Relaxed surfaces of Ba3K2Hf2O5F5Cl (P4/nmm)

Miller indices refer to the conventional cell with roughly a = 4.2 Å, c = 35.9 Å. A slab's termination, or an adsorbate's site, needn't be the most stable one. Unless it was free, the lattice is the bulk crystal's, which may come from another functional.

A (001) slab (6 Ba, 2 Cl, 10 F, 4 Hf, 4 K and 10 O atoms), relaxed in r2SCAN:
36
Lattice="4.188 0 0 0 4.188 0 0 0 48.5675" pbc="T T F"
Cl 1.047 1.047 7.89
K 3.141 3.141 8.077
F 3.141 3.141 10.769
K 1.047 1.047 10.988
O 3.141 1.047 12.894
O 1.047 3.141 12.894
Hf 3.141 3.141 12.901
O 3.141 3.141 14.945
Ba 1.047 1.047 14.962
O 3.141 1.047 17.041
O 1.047 3.141 17.041
Hf 3.141 3.141 16.994
F 3.141 3.141 19.065
Ba 1.047 1.047 19.479
F 3.141 1.047 21.065
F 1.047 3.141 21.065
Ba 3.141 3.141 22.666
F 3.141 1.047 24.284
F 1.047 3.141 24.284
Ba 1.047 1.047 25.902
F 3.141 1.047 27.502
F 1.047 3.141 27.502
Ba 3.141 3.141 29.088
F 1.047 1.047 29.503
O 3.141 1.047 31.526
O 1.047 3.141 31.526
Hf 1.047 1.047 31.574
O 1.047 1.047 33.622
Ba 3.141 3.141 33.606
Hf 1.047 1.047 35.667
O 3.141 1.047 35.674
O 1.047 3.141 35.674
K 3.141 3.141 37.579
F 1.047 1.047 37.798
K 1.047 1.047 40.49
Cl 3.141 3.141 40.678

A (001) slab (12 Ba, 4 Cl, 20 F, 8 Hf, 8 K and 20 O atoms), relaxed in r2SCAN with the first 38 atoms held:
72
Lattice="4.188 0 0 0 4.188 0 0 0 84.3679" pbc="T T F"
F 3.141 1.047 24.284
F 1.047 3.141 24.284
Ba 1.047 1.047 25.902
F 3.141 1.047 27.503
F 1.047 3.141 27.503
Ba 3.141 3.141 29.089
F 1.047 1.047 29.505
O 3.141 1.047 31.524
O 1.047 3.141 31.524
Hf 1.047 1.047 31.571
O 1.047 1.047 33.62
Ba 3.141 3.141 33.602
Hf 1.047 1.047 35.665
O 3.141 1.047 35.673
O 1.047 3.141 35.673
K 3.141 3.141 37.569
F 1.047 1.047 37.79
K 1.047 1.047 40.506
Cl 3.141 3.141 40.668
Cl 1.047 1.047 43.7
K 3.141 3.141 43.862
F 3.141 3.141 46.578
K 1.047 1.047 46.799
O 3.141 1.047 48.695
O 1.047 3.141 48.695
Hf 3.141 3.141 48.702
O 3.141 3.141 50.748
Ba 1.047 1.047 50.766
O 3.141 1.047 52.844
O 1.047 3.141 52.844
Hf 3.141 3.141 52.796
F 3.141 3.141 54.863
Ba 1.047 1.047 55.279
F 3.141 1.047 56.864
F 1.047 3.141 56.864
Ba 3.141 3.141 58.466
F 3.141 1.047 60.084
F 1.047 3.141 60.084
Cl 1.047 1.047 7.89
K 3.141 3.141 8.077
F 3.141 3.141 10.769
K 1.047 1.047 10.988
O 3.141 1.047 12.894
O 1.047 3.141 12.894
Hf 3.141 3.141 12.901
O 3.141 3.141 14.945
Ba 1.047 1.047 14.962
O 3.141 1.047 17.041
O 1.047 3.141 17.041
Hf 3.141 3.141 16.994
F 3.141 3.141 19.065
Ba 1.047 1.047 19.479
F 3.141 1.047 21.065
F 1.047 3.141 21.065
Ba 3.141 3.141 22.666
Ba 1.047 1.047 61.702
F 3.141 1.047 63.303
F 1.047 3.141 63.303
Ba 3.141 3.141 64.888
F 1.047 1.047 65.303
O 3.141 1.047 67.326
O 1.047 3.141 67.326
Hf 1.047 1.047 67.374
O 1.047 1.047 69.423
Ba 3.141 3.141 69.406
Hf 1.047 1.047 71.467
O 3.141 1.047 71.474
O 1.047 3.141 71.474
K 3.141 3.141 73.38
F 1.047 1.047 73.598
K 1.047 1.047 76.291
Cl 3.141 3.141 76.478
